Relaxed structures: GaAs0.3125Sb0.6875/GaAs on In0.235Ga0.765As(001)

Each layer is strained to the substrate's lattice, and an alloy is one quasirandom cell.

A superlattice of the two layers (As33Ga48Sb15), relaxed in r2SCAN:
96
Lattice="8.136 0 0 0 8.136 0 0 0 35.1278" pbc="T T T"
Ga 0.001 4.093 0.693
Ga 4.066 4.064 0.738
Ga 0.072 8.107 0.812
Ga 3.987 8.135 0.851
Sb 2.013 4.081 2.305
Sb 6.123 4.09 2.316
As 2.01 8.108 2.324
Sb 6.117 8.117 2.377
Ga 1.95 1.944 3.78
Ga 6.21 2.062 3.909
Ga 2.027 6.173 3.868
Ga 6.102 6.077 3.99
As 0.051 2.042 5.337
Sb 4.04 2.04 5.333
As 0.034 6.097 5.342
As 4.029 6.088 5.342
Ga 0.012 0.001 6.716
Ga 0.088 4.073 6.792
Ga 4.066 8.04 6.792
Ga 3.965 4.153 6.867
As 2.012 4.088 8.339
Sb 6.123 8.12 8.344
Sb 6.11 4.083 8.371
Sb 2.021 8.127 8.352
Ga 2.032 2.139 9.835
Ga 2.02 6.006 9.854
Ga 6.096 2.012 9.955
Ga 6.113 6.124 9.98
Sb 0.037 2.027 11.514
Sb 4.023 2.031 11.517
Sb 0.042 6.106 11.511
Sb 4.025 6.104 11.521
Ga 4.073 4.065 13.116
Ga 8.13 4.082 13.083
Ga 0.118 8.117 13.146
Ga 3.941 0.002 13.17
Sb 6.114 8.119 14.643
Sb 2.015 4.082 14.683
Sb 6.12 4.091 14.699
As 2.012 8.111 14.699
Ga 1.94 1.942 16.155
Ga 6.216 2.019 16.236
Ga 2.031 6.18 16.248
Ga 6.099 6.125 16.322
As 0.029 2.01 17.693
Sb 4.057 2.015 17.67
As 0.014 6.127 17.687
As 4.05 6.131 17.699
Ga 0.021 4.077 19.081
Ga 0.003 8.129 19.124
Ga 4.05 4.153 19.152
Ga 4.068 8.06 19.198
As 2.019 4.088 20.539
As 6.12 4.086 20.502
As 6.121 8.119 20.548
As 2.018 8.12 20.554
Ga 2.033 2.038 21.925
Ga 6.105 2.043 21.912
Ga 6.125 6.094 21.944
Ga 2.014 6.101 21.957
As 4.072 2.038 23.316
As 8.134 2.038 23.322
As 4.073 6.099 23.321
As 8.134 6.099 23.361
Ga 4.071 0.002 24.719
Ga 8.134 0.008 24.732
Ga 0 4.061 24.736
Ga 4.07 4.067 24.723
As 2.038 0.003 26.123
As 6.1 0.003 26.124
As 2.037 4.065 26.123
As 6.1 4.065 26.124
Ga 2.036 2.037 27.523
Ga 6.101 2.035 27.521
Ga 2.035 6.1 27.52
Ga 6.102 6.101 27.518
As 4.07 2.038 28.916
As 8.134 2.038 28.917
As 4.07 6.098 28.917
As 8.134 6.098 28.917
Ga 0.001 0 30.308
Ga 4.067 0.003 30.302
Ga 4.074 4.065 30.321
Ga 8.13 4.067 30.325
As 2.038 0.003 31.694
As 6.098 0.003 31.694
As 2.037 4.064 31.708
As 6.098 4.064 31.743
Ga 2.034 2.028 33.102
Ga 6.101 2.006 33.127
Ga 2.047 6.107 33.086
Ga 6.092 6.128 33.112
As 0.013 2.006 34.514
As 4.052 2.005 34.52
As 0.016 6.13 34.467
As 4.055 6.126 34.519
